Relaxed structures: I-42d SiO2(100) on I4/mmm Ca4Bi2O(001)

2 cells of SiO2(100) on 3 of Ca4Bi2O(001), with [010] along [010]; the film is strained by −2.9% and −3.4% in the plane and −0.1% along its normal. The learned potential PET-MAD placed the film on the substrate, for up to three pairs of terminations. DFT then relaxed up to 6 Å on each side of the interface, with the rest of the substrate held and the rest of the film rigid, and the same atoms of each slab alone.

The interface (18 Bi, 36 Ca, 73 O and 32 Si atoms), relaxed in r2SCAN+rVV10:
159
Lattice="4.7218 0 0 0 14.1655 0 0 0 56" pbc="T T F"
Ca 4.719 0 6.784
Ca 4.719 4.722 6.784
Ca 4.719 9.444 6.784
Bi 2.355 2.361 6.928
Bi 2.355 7.083 6.928
Bi 2.355 11.805 6.928
O 4.721 4.72 9.246
O 4.721 9.442 9.246
O 4.721 14.164 9.246
Ca 2.358 -0.001 9.31
Ca 0 2.36 9.311
Ca 2.358 4.721 9.31
Ca 0 7.082 9.311
Ca 2.358 9.443 9.31
Ca 0 11.803 9.311
Bi 2.361 2.361 11.629
Bi 2.361 7.083 11.629
Bi 2.361 11.805 11.629
Ca 0 0 12
Ca 0 4.722 12
Ca 0 9.444 12
Ca 2.361 2.361 14.858
Ca 2.361 7.083 14.858
Ca 2.361 11.805 14.858
Bi 0 0 15.229
Bi 0 4.722 15.229
Bi 0 9.444 15.229
Ca 2.361 0 17.546
Ca 0 2.361 17.546
O 2.361 2.361 17.546
Ca 2.361 4.722 17.546
Ca 0 7.083 17.546
O 2.361 7.083 17.546
Ca 2.361 9.444 17.546
Ca 0 11.805 17.546
O 2.361 11.805 17.546
Bi 0 0 19.862
Bi 0 4.722 19.862
Bi 0 9.444 19.862
Ca 2.361 2.361 20.233
Ca 2.361 7.083 20.233
Ca 2.361 11.805 20.233
Ca 0 0 23.091
Ca 0 4.722 23.091
Ca 0 9.444 23.091
Bi 2.361 2.361 23.463
Bi 2.361 7.083 23.463
Bi 2.361 11.805 23.463
O 0.023 4.738 25.334
Ca 2.376 0.116 25.749
Ca 0.05 2.483 25.712
Ca 2.388 4.678 25.705
Ca 2.33 9.375 25.749
O 0.015 0 25.758
Ca 4.717 6.924 25.839
O 4.691 9.437 25.829
Ca 4.698 11.847 25.795
Bi 2.515 2.483 27.916
Bi 2.315 6.777 28.125
Bi 2.218 11.817 28.209
Ca 0.005 0.281 28.27
Ca 4.611 9.394 28.323
Ca 0.389 3.751 29.864
O 0.425 1.607 30.17
O 0.22 8.853 30.259
O 3.937 13.541 30.371
Si 2.603 12.667 30.739
Si 2.762 6.133 30.751
O 4.402 6.212 30.857
Si 0.21 0.41 31.168
Si 0.401 7.677 31.257
O 1.535 13.688 31.425
O 1.952 7.264 31.574
O 2.492 4.747 31.688
O 3.006 11.729 32.01
O 4.245 0.905 32.535
O 4.382 8.043 32.645
O 0.727 3.331 32.701
O 0.988 10.354 32.816
Si 2.085 4.115 33.162
Si 2.309 11.107 33.336
Si 4.507 2.217 33.425
Si 4.702 9.33 33.536
O 3.123 2.989 33.675
O 3.367 10.093 34.005
O 1.838 5.054 34.468
O 1.847 12.111 34.53
O 0.533 1.67 34.743
O 0.714 8.709 34.829
O 3.584 6.745 35.199
O 3.574 13.842 35.202
Si 0.027 0.57 35.817
Si 2.389 5.847 35.817
Si 0.027 7.652 35.817
Si 2.389 12.93 35.817
O 1.206 6.747 36.431
O 1.206 13.83 36.431
O 4.15 1.437 37.038
O 2.989 4.98 37.038
O 4.15 8.52 37.038
O 2.989 12.063 37.038
O 1.206 3.21 37.642
O 1.206 10.293 37.642
Si 0.028 2.306 38.258
Si 2.388 4.111 38.257
Si 0.028 9.389 38.258
Si 2.388 11.194 38.257
O 3.567 3.206 38.871
O 3.567 10.289 38.871
O 0.628 1.439 39.478
O 1.789 4.979 39.478
O 0.628 8.521 39.478
O 1.789 12.061 39.478
O 3.567 6.752 40.082
O 3.567 13.834 40.082
Si 0.027 0.57 40.697
Si 2.389 5.847 40.698
Si 0.027 7.652 40.697
Si 2.389 12.93 40.698
O 1.206 6.747 41.312
O 1.206 13.83 41.312
O 4.15 1.437 41.918
O 2.989 4.98 41.918
O 4.15 8.52 41.918
O 2.989 12.063 41.918
O 1.206 3.21 42.523
O 1.206 10.293 42.523
Si 0.028 2.306 43.138
Si 2.388 4.111 43.137
Si 0.028 9.389 43.138
Si 2.388 11.194 43.137
O 3.567 3.206 43.752
O 3.567 10.289 43.752
O 0.623 1.367 44.312
O 1.793 5.042 44.323
O 0.623 8.45 44.312
O 1.793 12.124 44.323
O 3.663 6.632 45.245
O 3.663 13.715 45.245
Si 0.071 0.627 45.647
Si 2.378 5.769 45.644
Si 0.071 7.71 45.647
Si 2.378 12.852 45.644
O 1.279 6.799 46.26
O 1.279 13.882 46.26
O 4.116 1.803 46.554
O 4.116 8.886 46.554
O 2.799 4.505 46.664
O 2.799 11.588 46.664
Si 3.789 3.193 47.31
Si 3.789 10.276 47.31
O 0.427 3.916 47.662
O 0.427 10.999 47.662
Si 1.804 4.358 48.388
Si 1.804 11.44 48.388
O 2.732 2.993 48.506
O 2.732 10.075 48.506
O 1.952 5.619 49.206
O 1.952 12.701 49.206

The strained slab of I-42d SiO2(100) alone (64 O and 32 Si atoms), relaxed in r2SCAN+rVV10:
96
Lattice="4.7218 0 0 0 14.1655 0 0 0 33.6" pbc="T T F"
O 0.444 2.111 7.088
O 0.444 9.193 7.086
Si 0.662 0.805 7.808
O 4.428 6.548 7.776
Si 0.664 7.886 7.805
O 4.427 13.631 7.775
O 2.018 0.387 8.569
O 2.02 7.469 8.568
Si 3.381 6.77 8.983
Si 3.38 13.853 8.983
O 4.314 0.95 9.688
O 3.027 5.381 9.74
O 4.312 8.033 9.689
O 3.027 12.464 9.74
O 1.177 3.245 10.022
O 1.176 10.328 10.022
Si 0.06 2.232 10.641
Si 2.37 4.181 10.633
Si 0.06 9.314 10.642
Si 2.369 11.263 10.633
O 3.52 3.131 11.048
O 3.52 10.214 11.048
O 0.654 1.528 11.976
O 1.807 4.908 11.973
O 0.654 8.61 11.977
O 1.807 11.991 11.973
O 3.583 6.765 12.503
O 3.583 13.848 12.503
Si 0.046 0.579 13.138
Si 2.407 5.856 13.138
Si 0.046 7.661 13.138
Si 2.407 12.939 13.138
O 1.224 6.756 13.752
O 1.224 13.839 13.752
O 4.169 1.446 14.358
O 3.007 4.989 14.359
O 4.169 8.529 14.358
O 3.007 12.072 14.359
O 1.225 3.219 14.963
O 1.225 10.302 14.963
Si 0.046 2.315 15.578
Si 2.407 4.12 15.578
Si 0.046 9.398 15.578
Si 2.407 11.203 15.578
O 3.585 3.215 16.192
O 3.585 10.298 16.192
O 0.646 1.448 16.799
O 1.808 4.988 16.799
O 0.646 8.53 16.799
O 1.808 12.07 16.799
O 3.586 6.761 17.403
O 3.586 13.843 17.403
Si 0.046 0.579 18.018
Si 2.407 5.856 18.019
Si 0.046 7.661 18.018
Si 2.407 12.939 18.019
O 1.224 6.756 18.633
O 1.224 13.839 18.633
O 4.169 1.446 19.239
O 3.007 4.989 19.239
O 4.169 8.529 19.239
O 3.007 12.072 19.239
O 1.225 3.219 19.844
O 1.225 10.302 19.844
Si 0.046 2.315 20.459
Si 2.407 4.12 20.459
Si 0.046 9.398 20.459
Si 2.407 11.203 20.459
O 3.585 3.215 21.073
O 3.585 10.298 21.073
O 0.642 1.376 21.633
O 1.812 5.051 21.644
O 0.642 8.459 21.633
O 1.812 12.133 21.644
O 3.682 6.641 22.566
O 3.682 13.724 22.566
Si 0.09 0.636 22.968
Si 2.396 5.778 22.965
Si 0.09 7.719 22.968
Si 2.396 12.861 22.965
O 1.298 6.808 23.581
O 1.298 13.891 23.581
O 4.134 1.812 23.875
O 4.134 8.895 23.875
O 2.817 4.514 23.985
O 2.817 11.597 23.985
Si 3.807 3.202 24.631
Si 3.807 10.285 24.631
O 0.445 3.925 24.983
O 0.445 11.008 24.983
Si 1.823 4.367 25.709
Si 1.823 11.45 25.709
O 2.75 3.002 25.827
O 2.75 10.085 25.827
O 1.97 5.628 26.527
O 1.97 12.711 26.527
